Relaxed structures: I41/amd Sn(110) on P42/mnm CoGa3(100)

6 cells of Sn(110) on 2 of CoGa3(100), with [1-15] along [011]; the film is strained by +3.7% and −4.3% in the plane and +0.7% along its normal. The learned potential PET-MAD placed the film on the substrate, for up to three pairs of terminations. DFT then relaxed up to 6 Å on each side of the interface, with the rest of the substrate held and the rest of the film rigid, and the same atoms of each slab alone.

The interface (Co16Ga48Sn36), relaxed in r2SCAN+rVV10:
100
Lattice="6.1609 6.3547 0 -6.1609 6.3547 0 0 0 38.4" pbc="T T F"
Ga 3.028 3.172 7.319
Ga 3.028 9.526 7.319
Ga -2.903 6.384 7.495
Ga 3.258 6.384 7.495
Ga 0.927 1.476 8.472
Ga 0.918 4.862 8.465
Ga 0.928 7.83 8.472
Ga 0.918 11.217 8.465
Co -0.879 6.353 8.654
Co 5.282 6.353 8.654
Ga -2.162 4.654 9.583
Ga 3.999 4.654 9.583
Ga -2.158 8.049 9.6
Ga 4.003 8.049 9.6
Co 2.089 3.175 9.734
Co 2.089 9.53 9.734
Ga -0.033 3.181 10.644
Ga -0.033 9.536 10.644
Ga -0.025 6.352 10.72
Ga 6.136 6.352 10.72
Co -2.14 3.177 11.628
Ga -4.025 4.711 11.592
Ga 2.136 4.711 11.592
Ga -4.03 8 11.596
Ga 2.131 8 11.596
Co -2.14 9.532 11.628
Ga -0.933 1.55 12.823
Ga -0.933 4.804 12.823
Co -5.205 6.355 12.8
Co 0.956 6.355 12.8
Ga -0.933 7.905 12.823
Ga -0.933 11.159 12.823
Ga -3.08 3.177 13.756
Ga 3.08 3.177 13.756
Ga -3.08 6.355 13.756
Ga 3.08 6.355 13.756
Ga 0.95 1.546 14.706
Ga 0.949 4.793 14.684
Co -0.948 6.348 14.726
Co 5.207 6.37 14.724
Ga 0.961 7.9 14.693
Ga 0.96 11.188 14.723
Co 2.149 3.172 15.893
Ga -2.148 4.727 15.921
Ga 4.033 4.717 15.879
Ga -2.139 7.971 15.898
Ga 4.035 8.011 15.929
Co 2.152 9.534 15.906
Ga 0.032 0.041 16.838
Ga -0.001 3.221 16.809
Ga 0.15 6.349 16.804
Ga 0.035 9.519 16.793
Co -2.075 9.534 17.689
Co -2.12 3.195 17.802
Ga 2.169 4.607 17.921
Ga 2.21 7.988 17.908
Ga -4.003 8.099 17.939
Ga -4 4.67 17.972
Ga -1.231 5.12 18.899
Co -5.266 6.348 18.929
Ga -0.974 7.917 18.922
Ga -0.944 11.176 18.894
Co 0.904 6.332 18.975
Ga -0.52 1.839 19.12
Sn 3.119 6.032 20.313
Sn -2.72 2.929 20.423
Sn -3.146 6.825 20.354
Sn 0.707 4.133 20.637
Sn 0.693 7.903 21.133
Sn 0.364 12.059 21.292
Sn 2.47 2.579 22.547
Sn -0.685 1.6 22.828
Sn -3.384 4.825 22.831
Sn -0.877 9.91 22.839
Sn -0.529 5.723 22.935
Sn 2.71 6.788 23.185
Sn 2.103 4.537 24.908
Sn -3.96 6.872 24.934
Sn 2.124 9.069 24.862
Sn -0.854 3.639 24.995
Sn 5.338 5.761 24.98
Sn -0.86 7.84 25.008
Sn 0.905 2.27 26.978
Sn -2.175 5.448 26.978
Sn 0.906 6.507 26.978
Sn 3.986 7.566 26.978
Sn -2.175 9.684 26.978
Sn 0.906 10.743 26.978
Sn -2.182 3.331 29.161
Sn 0.899 4.39 29.161
Sn 3.979 5.449 29.161
Sn -5.262 6.509 29.161
Sn -2.182 7.568 29.161
Sn 0.899 8.627 29.161
Sn -0.658 1.729 31.138
Sn 2.422 2.788 31.138
Sn -3.739 4.907 31.138
Sn -0.658 5.966 31.138
Sn 2.422 7.025 31.138
Sn -0.658 10.202 31.138

The strained slab of I41/amd Sn(110) alone (Sn36), relaxed in r2SCAN+rVV10:
36
Lattice="6.1609 6.3547 0 -6.1609 6.3547 0 0 0 24" pbc="T T F"
Sn -0.966 4.504 6.835
Sn 2.114 5.561 6.833
Sn 5.196 6.62 6.834
Sn -4.046 7.68 6.835
Sn -0.967 8.737 6.836
Sn 2.115 9.798 6.834
Sn -2.006 2.269 8.771
Sn 1.074 3.328 8.772
Sn 4.154 4.388 8.772
Sn -5.085 5.446 8.772
Sn -2.007 6.505 8.774
Sn 1.075 7.564 8.771
Sn 0.804 1.122 10.983
Sn -2.276 4.299 10.983
Sn 0.805 5.359 10.983
Sn 3.886 6.418 10.982
Sn -2.275 8.537 10.983
Sn 0.804 9.595 10.982
Sn -0.424 2.991 12.993
Sn 2.657 4.051 12.993
Sn -3.504 6.169 12.993
Sn -0.424 7.228 12.993
Sn 2.657 8.287 12.993
Sn -0.424 11.464 12.993
Sn -0.43 0.875 15.177
Sn -3.511 4.052 15.177
Sn -0.43 5.112 15.177
Sn 2.65 6.171 15.177
Sn -3.511 8.289 15.177
Sn -0.43 9.348 15.177
Sn -1.988 2.45 17.154
Sn 1.093 3.51 17.154
Sn 4.173 4.569 17.154
Sn -5.068 5.628 17.154
Sn -1.988 6.687 17.154
Sn 1.093 7.746 17.154

The interface (Co16Ga48Sn36), relaxed in r2SCAN+rVV10:
100
Lattice="6.1609 6.3547 0 -6.1609 6.3547 0 0 0 38.4" pbc="T T F"
Ga 0.929 1.575 7.502
Ga 0.928 4.783 7.502
Ga 0.929 7.929 7.502
Ga 0.928 11.137 7.502
Co -0.736 6.359 7.603
Co 5.425 6.359 7.603
Ga -2.266 4.695 8.257
Ga 3.894 4.695 8.257
Ga -2.265 8.021 8.255
Ga 3.896 8.021 8.255
Co 2.094 3.179 8.713
Co 2.094 9.534 8.713
Ga -0.083 3.181 9.601
Ga -0.083 9.536 9.601
Ga -0.079 6.355 9.692
Ga 6.082 6.355 9.692
Ga -3.975 4.742 10.533
Ga 2.185 4.742 10.533
Ga -3.98 7.969 10.533
Ga 2.181 7.969 10.533
Co -2.153 3.176 10.584
Co -2.153 9.531 10.584
Ga -0.964 1.536 11.755
Ga -0.964 4.819 11.752
Co -5.195 6.355 11.761
Co 0.966 6.355 11.761
Ga -0.963 7.891 11.755
Ga -0.964 11.174 11.752
Ga -3.08 3.177 12.697
Ga 3.08 3.177 12.697
Ga -3.08 6.355 12.697
Ga 3.08 6.355 12.697
Ga 0.949 1.548 13.643
Ga 0.941 4.773 13.612
Ga 0.94 7.904 13.629
Ga 0.946 11.176 13.638
Co 5.209 6.345 13.661
Co -0.95 6.36 13.667
Ga 4.058 4.682 14.846
Ga 4.066 8.023 14.82
Co 2.137 9.544 14.816
Co 2.152 3.172 14.86
Ga -2.145 4.747 14.859
Ga -2.14 7.975 14.879
Ga 0.135 6.281 15.737
Ga -0.01 0.029 15.788
Ga 0.024 3.196 15.812
Ga 0.014 9.53 15.759
Co -2.112 3.189 16.664
Ga 2.169 7.973 16.694
Ga -4.066 4.664 16.797
Ga 2.256 4.703 16.839
Co -2.071 9.514 16.754
Ga -4.038 8.063 16.868
Ga -1.091 4.986 17.887
Co 0.959 6.33 17.901
Co -5.279 6.362 17.889
Ga -0.924 7.779 17.865
Ga -0.882 1.592 18.034
Ga -0.913 11.182 18.026
Ga -3.116 6.279 18.848
Ga -3.037 3.163 18.874
Ga 3.132 6.606 18.911
Ga -2.853 9.394 19.043
Sn 1.017 4.496 19.772
Sn 0.948 8.222 19.976
Sn -5.57 6.222 20.387
Sn -1.566 3.596 21.018
Sn 4.065 4.917 20.984
Sn -2.03 7.628 21.057
Sn 2.579 7.163 22.454
Sn -3.615 5.088 22.566
Sn -0.298 1.592 22.678
Sn -0.112 5.838 22.69
Sn -0.062 10.027 22.777
Sn 2.402 2.837 22.895
Sn 2.723 9.178 24.75
Sn -0.537 3.755 24.822
Sn 2.741 5.035 24.785
Sn 5.625 5.848 24.75
Sn -3.44 7.016 24.82
Sn -0.527 7.949 24.822
Sn 1.152 2.269 26.827
Sn -1.928 5.446 26.827
Sn 1.152 6.505 26.827
Sn 4.233 7.564 26.827
Sn -1.928 9.683 26.827
Sn 1.152 10.742 26.827
Sn -1.935 3.33 29.01
Sn 1.146 4.389 29.01
Sn 4.226 5.448 29.01
Sn -5.015 6.507 29.01
Sn -1.935 7.566 29.01
Sn 1.146 8.626 29.01
Sn -0.412 1.728 30.987
Sn 2.669 2.787 30.987
Sn -3.492 4.905 30.987
Sn -0.412 5.964 30.987
Sn 2.669 7.024 30.987
Sn -0.412 10.201 30.987

The interface (Co16Ga48Sn36), relaxed in r2SCAN+rVV10:
100
Lattice="6.1609 6.3547 0 -6.1609 6.3547 0 0 0 38.4" pbc="T T F"
Ga -2.941 6.363 7.254
Ga 3.22 6.363 7.254
Ga 0.973 1.493 8.171
Ga 0.966 4.848 8.168
Ga 0.973 7.848 8.171
Ga 0.966 11.203 8.168
Co -0.855 6.353 8.3
Co 5.306 6.353 8.3
Ga -2.187 4.611 9.15
Ga 3.974 4.611 9.15
Ga -2.184 8.095 9.156
Ga 3.977 8.095 9.156
Co 2.08 3.175 9.431
Co 2.08 9.53 9.431
Ga -0.045 3.18 10.31
Ga -0.045 9.534 10.31
Ga -0.061 6.354 10.387
Ga 6.099 6.354 10.387
Co -2.141 3.177 11.277
Ga -4.01 4.729 11.252
Ga 2.151 4.729 11.252
Ga -4.015 7.982 11.257
Ga 2.146 7.982 11.257
Co -2.141 9.531 11.277
Ga -0.961 1.536 12.466
Ga -0.963 4.819 12.463
Co -5.202 6.354 12.474
Co 0.959 6.354 12.474
Ga -0.961 7.891 12.466
Ga -0.963 11.174 12.463
Ga -3.08 3.177 13.402
Ga 3.08 3.177 13.402
Ga -3.08 6.355 13.402
Ga 3.08 6.355 13.402
Ga 0.959 1.528 14.35
Ga 0.962 7.934 14.319
Ga 0.955 4.817 14.365
Co -0.941 6.366 14.362
Co 5.197 6.37 14.384
Ga 0.926 11.159 14.357
Co 2.144 3.161 15.543
Ga -2.095 4.679 15.499
Ga 4.01 4.732 15.562
Ga -2.176 7.936 15.58
Ga 3.906 7.9 15.608
Co 2.143 9.549 15.557
Ga 0.008 3.108 16.412
Ga 0.166 6.464 16.43
Ga -6.033 6.351 16.471
Ga 0.029 9.481 16.46
Co -2.132 3.136 17.392
Co -2.103 9.545 17.383
Ga 2.072 4.668 17.514
Ga -3.912 4.834 17.472
Ga -3.88 7.921 17.63
Ga 2.146 8.066 17.826
Ga -1.08 4.95 18.33
Ga -0.85 1.587 18.497
Ga -0.918 11.175 18.545
Co 0.757 6.303 18.639
Co -5.335 6.351 18.733
Ga -0.81 8.036 18.734
Ga 3.311 3.461 19.674
Ga -2.26 3.175 19.991
Sn 1.483 10.682 20.285
Sn 2.449 6.019 20.482
Sn -4.131 7.691 20.678
Sn -0.424 5.103 20.986
Sn 5.33 6.778 21.037
Sn -0.651 8.999 21.372
Sn -2.214 6.59 22.788
Sn 1.005 3.249 22.866
Sn -2.081 2.461 22.971
Sn 1.366 7.545 22.978
Sn 3.823 4.383 23.094
Sn -4.985 5.357 23.113
Sn 0.875 5.405 25.006
Sn 4.191 6.601 25.017
Sn 0.944 1.229 25.07
Sn -2.053 4.514 25.052
Sn -2.082 8.602 25.081
Sn 0.855 9.582 25.089
Sn -0.576 2.801 27.102
Sn 2.504 3.86 27.102
Sn -3.657 5.979 27.102
Sn -0.576 7.038 27.102
Sn 2.504 8.097 27.102
Sn -0.576 11.274 27.102
Sn -0.583 0.685 29.286
Sn -3.663 3.862 29.286
Sn -0.583 4.921 29.286
Sn 2.498 5.98 29.286
Sn -3.663 8.099 29.286
Sn -0.583 9.158 29.286
Sn -2.14 2.26 31.263
Sn 0.94 3.319 31.263
Sn 4.021 4.378 31.263
Sn -5.22 5.438 31.263
Sn -2.14 6.497 31.263
Sn 0.94 7.556 31.263
